Relaxed surfaces of Ba2Pd3PtTl2In2 (Pm)

Miller indices refer to the conventional cell with roughly a = 4.9 Å, b = 4.8 Å, c = 10.8 Å, beta = 96.0°. A slab's termination, or an adsorbate's site, needn't be the most stable one. Unless it was free, the lattice is the bulk crystal's, which may come from another functional.

A (100) slab (6 Ba, 6 In, 9 Pd, 3 Pt and 6 Tl atoms), relaxed in r2SCAN with the first 10 atoms held:
30
Lattice="4.7428 0 0 0 10.7689 0 0 0 28.7823" pbc="T T F"
In 2.371 1.533 12.848
Pd 2.371 9.594 13.052
Tl 0 8.072 13.181
Ba 2.371 5.305 13.287
Pd 0 2.732 13.527
Pt 2.371 2.804 15.248
Ba 0 0.256 15.511
Tl 2.371 8.254 15.619
Pd 0 6.725 15.744
In 0 4.011 15.934
In 2.371 1.109 7.863
Tl 0 7.866 8.144
Pd 2.371 9.258 8.365
Ba 2.371 4.994 8.499
Pd 0 2.294 8.579
Pt 2.371 2.437 10.249
Ba 0 10.68 10.586
Tl 2.371 7.851 10.747
Pd 0 6.334 10.756
In 0 3.629 10.96
In 2.371 1.872 17.81
Tl 0 8.459 18.067
Pd 2.371 9.953 18.053
Ba 2.371 5.622 18.221
Pd 0 3.068 18.492
Pt 2.371 3.201 20.167
Ba 0 0.603 20.366
Pd 0 7.012 20.421
Tl 2.371 8.435 20.656
In 0 4.374 20.92

A (101) slab (6 Ba, 6 In, 9 Pd, 3 Pt and 6 Tl atoms), relaxed in r2SCAN with the first 12 atoms held:
30
Lattice="4.7428 0 0 0 12.1334 0 0 0 28.6729" pbc="T T F"
Ba 0 12.056 11.99
Ba 2.371 5.926 12.292
Tl 2.371 9.57 13.218
In 2.371 2.303 13.429
Pd 0 3.674 13.56
Pd 0 8.224 13.956
Pd 2.371 12.047 14.719
Pt 2.371 4.442 15.102
In 0 5.824 15.236
Tl 0 10.71 15.457
Ba 0 2.223 16.381
Ba 2.371 8.227 16.683
Ba 2.371 3.796 8.214
Tl 2.371 7.434 8.845
In 2.371 12.058 8.96
Pd 0 1.325 9.161
Pd 0 5.89 9.664
Pd 2.371 9.796 10.391
Pt 2.371 2.067 10.675
In 0 3.448 10.878
Tl 0 8.47 10.955
Tl 2.371 11.81 17.733
In 2.371 4.656 17.798
Pd 0 6.044 17.946
Pd 0 10.491 18.29
Pd 2.371 2.251 19.05
Pt 2.371 6.78 19.482
In 0 8.194 19.695
Tl 0 0.792 19.813
Ba 0 4.515 20.529

A (013) slab (8 Ba, 8 In, 12 Pd, 4 Pt and 8 Tl atoms), relaxed in r2SCAN with the first 20 atoms held:
40
Lattice="4.9577 0 0 -0.6728 17.8316 0 0 0 25.7879" pbc="T T F"
Pt 4.781 0.379 10.769
Tl 2.374 9.287 10.759
Pd 2.341 6.474 10.97
In -0.089 15.618 11.272
Ba -0.073 3.814 11.382
Ba 2.307 12.848 11.539
In 2.306 1.053 11.662
Pd -0.109 10.194 11.96
Tl -0.139 7.377 12.165
Pd 2.386 16.297 12.17
Tl 2.374 5.502 13.617
Pt 4.108 14.426 13.628
Pd 2.341 2.69 13.828
In -0.089 11.834 14.13
Ba 4.885 0.03 14.241
Ba 2.307 9.063 14.397
In 1.633 15.1 14.521
Pd -0.109 6.41 14.819
Tl 4.819 3.593 15.024
Pd 2.386 12.513 15.029
Tl 2.395 13.057 7.883
Pt -0.111 4.12 8.318
Pd 2.365 10.3 8.274
In 0.581 1.532 8.377
Ba -0.103 7.488 8.537
Ba 2.303 16.579 8.701
In 2.358 4.799 8.838
Tl -0.114 11.144 9.14
Pd -0.088 13.953 9.153
Pd 3.026 2.136 9.253
Pt 4.109 10.732 16.501
Tl 2.36 1.721 16.622
Pd 1.651 16.755 16.64
In -0.098 8.109 16.938
Ba 4.223 14.105 17.072
Ba 2.345 5.355 17.234
In 1.607 11.304 17.4
Pd 4.841 2.557 17.5
Pd 2.371 8.745 17.586
Tl 4.138 17.639 17.914

A (103) slab (8 Ba, 8 In, 12 Pd, 4 Pt and 8 Tl atoms), relaxed in r2SCAN with the first 20 atoms held:
40
Lattice="4.7428 0 0 0 18.8995 0 0 0 25.7109" pbc="T T F"
Tl 2.371 4.947 10.719
Pd 2.371 7.838 10.897
Pd 0 14.707 10.943
Ba 0 10.655 11.296
In 0 17.39 11.428
In 2.371 13.432 11.464
Ba 2.371 1.29 11.592
Pd 0 4.099 11.998
Pt 2.371 16.104 11.951
Tl 0 6.997 12.172
Tl 2.371 9.025 13.539
Pd 2.371 11.916 13.717
Pd 0 18.785 13.762
Ba 0 14.733 14.115
In 0 2.568 14.247
In 2.371 17.51 14.283
Ba 2.371 5.368 14.412
Pt 2.371 1.282 14.77
Pd 0 8.177 14.818
Tl 0 11.075 14.991
Tl 2.371 1.042 7.891
Pd 2.371 3.873 8.216
Pd 0 10.607 8.267
Ba 0 6.659 8.511
In 0 13.298 8.615
In 2.371 9.427 8.682
Ba 2.371 16.246 8.841
Pt 2.371 12.083 9.095
Tl 0 2.975 9.238
Pd 0 0.133 9.288
Pd 2.371 15.879 16.432
Tl 2.371 13.03 16.485
Pd 0 3.879 16.684
Ba 0 18.706 16.879
In 0 6.569 17.042
In 2.371 2.69 17.116
Ba 2.371 9.319 17.199
Pt 2.371 5.382 17.366
Pd 0 12.146 17.499
Tl 0 14.991 17.808

A (102) slab (6 Ba, 6 In, 9 Pd, 3 Pt and 6 Tl atoms), relaxed in r2SCAN with the first 12 atoms held:
30
Lattice="4.7428 0 0 0 15.0873 0 0 0 26.1624" pbc="T T F"
Tl 0 11.243 11.199
Pd 0 3.96 11.432
In 2.371 2.61 11.705
In 0 6.505 12.41
Pt 2.371 5.143 12.683
Tl 2.371 12.98 12.92
Ba 2.371 9.225 13.095
Pd 2.371 0.7 13.635
Pd 0 11.908 14.018
Ba 0 3.393 14.553
Tl 0 14.723 14.731
Pd 0 7.439 14.964
Pd 0 0.417 8.114
In 2.371 14.197 8.348
In 0 3.004 8.882
Pt 2.371 1.699 9.139
Tl 2.371 9.61 9.388
Ba 2.371 5.832 9.632
Pd 2.371 12.297 10.22
Pd 0 8.483 10.584
Ba 0 15.014 11.077
In 2.371 6.139 15.213
In 0 9.983 15.976
Pt 2.371 8.679 16.223
Tl 2.371 1.377 16.574
Ba 2.371 12.663 16.581
Pd 2.371 4.209 17.1
Pd 0 0.316 17.375
Ba 0 6.805 17.89
Tl 0 3.052 18.236

A (11-1) slab (8 Ba, 8 In, 12 Pd, 4 Pt and 8 Tl atoms), relaxed in r2SCAN with the first 16 atoms held:
40
Lattice="6.861 0 0 3.0963 11.1486 0 0 0 28.476" pbc="T T F"
Pd 3.503 5.09 11.913
Pt 8.19 9.152 12.04
Pd 5.307 9.256 12.554
Pd 6.913 2.161 12.7
Ba 3.53 0.944 13.082
In 3.123 10.686 13.398
Tl 1.843 4.06 13.953
Tl 5.298 4.094 13.968
In 7.1 8.626 14.508
Ba 3.61 7.207 14.84
Pd 7.086 6 15.217
Pt 4.912 10.062 15.344
Pd 8.889 10.167 15.858
Pd 3.635 3.072 16.004
Ba 7.112 1.855 16.386
In 3.61 0.448 16.702
In 6.618 7.134 8.018
Ba 3.299 5.422 8.384
Pd 6.868 4.638 8.888
Pt 4.407 8.325 8.89
Pd 8.605 8.321 9.327
Ba 6.81 0.079 9.711
Pd 3.413 1.248 9.843
In 6.407 9.761 10.028
Tl 1.682 3.205 10.649
Tl 5.187 3.21 10.602
In 3.5 7.688 11.319
Ba 6.899 6.294 11.609
Tl 5.435 4.948 17.245
Tl 1.989 4.957 17.267
In 3.862 9.536 17.902
Ba 7.234 8.144 18.107
Pd 3.75 6.882 18.447
Pt 8.552 11.048 18.589
Pd 5.826 10.969 19.15
Pd 7.198 3.808 19.316
Ba 3.938 2.621 19.627
In 0.542 1.169 19.916
Tl 2.075 5.74 20.488
Tl 5.483 5.818 20.466
